Relaxed surfaces of PoTe3Be4 (Pmn21)

Miller indices refer to the conventional cell with roughly a = 8.0 Å, b = 6.9 Å, c = 6.6 Å. A slab's termination, or an adsorbate's site, needn't be the most stable one. Unless it was free, the lattice is the bulk crystal's, which may come from another functional.

A (010) slab (16 Be, 4 Po and 12 Te atoms), relaxed in r2SCAN+rVV10:
32
Lattice="6.62 0 0 0 8.0151 0 0 0 25.8894" pbc="T T F"
Po 0.055 0 6.951
Te 0.026 4.008 7.073
Be 4.399 0 7.709
Be 4.436 4.008 7.75
Be 0.734 2.032 8.284
Te 3.253 2.006 8.306
Be 0.734 5.984 8.284
Te 3.253 6.009 8.306
Be 4.135 1.961 10.633
Te 6.581 2 10.618
Te 6.581 6.015 10.618
Be 4.135 6.054 10.633
Be 0.809 0 11.714
Te 3.263 0 11.775
Be 0.719 4.008 11.785
Po 3.258 4.008 11.801
Be 4.03 0 14.104
Po 6.568 0 14.089
Te 6.573 4.008 14.115
Be 4.119 4.008 14.176
Be 0.825 2.047 15.256
Te 3.271 2.007 15.272
Be 0.825 5.969 15.256
Te 3.271 6.008 15.272
Be 4.044 1.976 17.606
Te 6.563 2.002 17.584
Be 4.044 6.039 17.606
Te 6.563 6.013 17.584
Be 1.126 0 18.139
Be 1.089 4.008 18.181
Te 3.336 0 18.817
Po 3.365 4.008 18.939

A (010) slab (16 Be, 4 Po and 12 Te atoms), relaxed in r2SCAN+rVV10:
32
Lattice="6.62 0 0 0 8.0151 0 0 0 25.9123" pbc="T T F"
Te 0.037 2.007 7.031
Te 0.037 6.008 7.031
Be 4.455 1.961 7.707
Be 4.455 6.054 7.707
Be 0.75 0 8.204
Te 3.26 0 8.305
Be 0.645 4.008 8.28
Po 3.238 4.008 8.303
Po 6.585 0 10.63
Be 4.057 0 10.665
Be 4.134 4.008 10.723
Te 6.58 4.008 10.652
Be 0.807 2.048 11.815
Te 3.264 2.003 11.809
Be 0.807 5.967 11.815
Te 3.264 6.013 11.809
Be 4.117 1.959 14.097
Te 6.574 2.005 14.104
Te 6.574 6.01 14.104
Be 4.117 6.056 14.097
Be 0.824 0 15.189
Be 0.747 4.008 15.248
Te 3.27 0 15.261
Po 3.275 4.008 15.282
Be 3.955 0 17.632
Po 6.548 0 17.609
Te 6.57 4.008 17.607
Be 4.061 4.008 17.708
Be 1.145 2.046 18.205
Be 1.145 5.969 18.205
Te 3.347 2.001 18.881
Te 3.347 6.014 18.881

A (100) slab (16 Be, 4 Po and 12 Te atoms), relaxed in r2SCAN+rVV10 with the first 16 atoms held:
32
Lattice="6.62 0 0 0 6.9354 0 0 0 28.3733" pbc="T T F"
Be 0.856 2.338 11.158
Te 3.308 2.316 11.208
Te 6.618 4.619 11.201
Be 4.166 4.597 11.251
Be 4.081 1.141 13.208
Po 6.615 1.151 13.208
Be 0.858 5.714 13.208
Te 3.308 5.76 13.208
Te 3.308 2.316 15.209
Be 4.166 4.597 15.165
Te 6.618 4.619 15.215
Be 0.856 2.338 15.259
Be 4.168 1.222 17.216
Te 6.618 1.175 17.216
Be 0.771 5.795 17.216
Po 3.305 5.785 17.216
Te 3.33 2.241 7.081
Te 0.028 4.68 7.09
Be 4.402 4.252 7.641
Be 1.088 2.661 7.688
Te 6.615 1.156 9.184
Be 4.157 1.263 9.154
Be 0.759 5.752 9.154
Po 3.302 5.81 9.196
Be 0.831 2.29 19.244
Te 3.301 2.334 19.221
Te 6.606 4.605 19.216
Be 4.145 4.635 19.326
Be 4.345 0.801 20.728
Be 1.08 6.093 20.727
Te 3.322 5.707 21.349
Po 0.03 1.254 21.419

A (110) slab (16 Be, 4 Po and 12 Te atoms), relaxed in r2SCAN+rVV10:
32
Lattice="6.62 0 0 0 10.5992 0 0 0 23.9071" pbc="T T F"
Po 3.303 2.343 6.945
Te 6.592 10.52 7.481
Be 1.016 2.017 7.72
Be 4.347 0.415 8.01
Te 3.304 6.087 8.324
Be 4.038 3.836 8.872
Te 6.54 3.802 8.883
Be 1.086 5.872 8.978
Be 0.801 9.827 9.66
Te 3.26 9.806 9.754
Be 4.1 7.518 10.096
Te 6.568 7.578 10.181
Te 3.248 3.018 11.068
Be 0.792 3.076 11.099
Be 4.03 0.737 11.512
Po 6.567 0.74 11.519
Be 0.72 6.832 12.395
Po 3.257 6.829 12.389
Be 4.102 4.492 12.808
Te 6.558 4.551 12.839
Te 3.258 10.589 13.726
Be 0.79 0.051 13.811
Be 4.111 8.34 14.247
Te 6.57 8.362 14.153
Be 4.396 1.697 14.929
Be 0.728 3.733 15.035
Te 3.23 3.767 15.024
Te 6.614 1.481 15.583
Be 1.037 7.153 15.897
Be 4.326 5.551 16.187
Te 3.281 7.648 16.426
Po 6.614 5.226 16.962

A (120) slab (32 Be, 8 Po and 24 Te atoms), relaxed in r2SCAN+rVV10:
64
Lattice="6.62 0 0 0 17.4662 0 0 0 26.4651" pbc="T T F"
Te 6.603 1.348 7.034
Te 3.285 3.732 7.298
Be 4.371 1.679 7.694
Te 6.598 8.234 7.803
Be 1.039 3.272 7.869
Po 3.303 10.71 8.005
Be 4.355 8.552 8.456
Po 0.028 15.081 8.495
Be 1.004 10.176 8.661
Be 0.732 0.001 8.937
Te 3.238 17.459 8.97
Be 4.363 15.373 9.21
Be 4.114 4.606 9.412
Te 6.575 4.618 9.516
Be 0.807 6.917 9.674
Te 3.267 6.882 9.767
Be 4.115 11.474 10.285
Te 6.581 11.518 10.338
Be 0.793 13.826 10.534
Te 3.266 13.773 10.581
Be 4.119 0.887 11.12
Te 6.57 0.913 11.089
Be 0.723 3.218 11.396
Po 3.26 3.239 11.379
Be 4.037 7.797 11.921
Po 6.575 7.815 11.897
Te 3.268 10.111 12.154
Be 0.813 10.172 12.204
Be 4.127 14.734 12.673
Te 6.578 14.705 12.667
Be 0.804 16.982 12.897
Te 3.258 16.998 12.947
Te 6.568 4.146 13.518
Be 4.114 4.162 13.568
Be 0.817 6.41 13.792
Te 3.268 6.439 13.798
Be 4.123 10.973 14.261
Te 6.578 11.033 14.311
Be 0.727 13.347 14.544
Po 3.265 13.329 14.568
Po 6.57 0.439 15.086
Be 4.033 0.46 15.069
Be 0.809 2.792 15.345
Te 3.26 2.765 15.376
Be 4.103 7.319 15.931
Te 6.576 7.372 15.884
Te 3.271 9.626 16.127
Be 0.805 9.67 16.18
Te 6.577 14.262 16.698
Be 4.117 14.227 16.791
Te 3.265 16.526 16.95
Be 0.804 16.538 17.053
Be 1.053 5.771 17.255
Be 4.042 3.677 17.528
Te 6.548 3.685 17.496
Be 4.314 10.968 17.804
Po 3.338 6.064 17.97
Be 1.045 12.593 18.009
Po 6.613 10.434 18.46
Be 4.349 0.406 18.597
Te 3.288 12.911 18.662
Be 1.061 2 18.771
Te 6.595 17.412 19.167
Te 3.293 2.33 19.431

A (100) slab (32 Be, 8 Po and 24 Te atoms), relaxed in r2SCAN+rVV10:
64
Lattice="6.62 0 0 0 13.8709 0 0 0 30.4239" pbc="T T F"
Te 3.307 9.168 7.111
Te 0.005 11.609 7.117
Be 1.079 9.606 7.722
Be 4.394 11.165 7.671
Po 3.346 5.654 8.998
Te 0.018 1.25 9.05
Be 4.055 8.072 9.168
Te 6.559 8.086 9.178
Be 0.652 12.777 9.168
Po 3.234 12.753 9.163
Be 4.43 0.96 9.69
Be 1.066 6.052 9.683
Be 0.813 2.284 11.082
Te 3.276 2.344 11.229
Te 6.587 4.596 11.209
Be 4.114 4.662 11.172
Te 3.265 9.237 11.197
Be 0.812 9.286 11.172
Be 4.118 11.523 11.25
Te 6.572 11.563 11.199
Be 4.051 1.144 13.232
Po 6.583 1.155 13.196
Be 0.827 5.706 13.226
Te 3.276 5.76 13.192
Be 4.035 8.079 13.204
Po 6.572 8.081 13.215
Be 0.813 12.651 13.204
Te 3.265 12.698 13.206
Te 3.269 2.319 15.217
Be 4.129 4.6 15.155
Te 6.579 4.615 15.221
Te 3.269 9.256 15.203
Be 4.128 11.537 15.168
Te 6.579 11.552 15.207
Be 0.818 2.333 15.256
Be 0.819 9.271 15.269
Be 4.123 1.22 17.22
Te 6.575 1.173 17.218
Be 0.725 5.792 17.22
Po 3.262 5.79 17.209
Te 6.586 8.11 17.232
Be 4.137 8.165 17.198
Be 0.741 12.727 17.191
Po 3.273 12.716 17.228
Be 0.808 2.348 19.174
Te 3.262 2.308 19.225
Te 6.575 4.634 19.227
Te 3.277 9.275 19.215
Te 6.586 11.527 19.195
Be 4.122 4.584 19.251
Be 0.804 9.209 19.252
Be 4.123 11.587 19.342
Be 4.376 7.819 20.741
Be 1.12 12.911 20.734
Te 3.249 5.784 21.246
Be 3.962 1.094 21.256
Po 6.545 1.118 21.261
Be 0.745 5.799 21.256
Po 0.036 8.217 21.426
Te 3.328 12.621 21.373
Be 4.389 4.265 22.702
Be 1.084 2.706 22.753
Te 3.315 2.262 23.307
Te 6.617 4.703 23.312
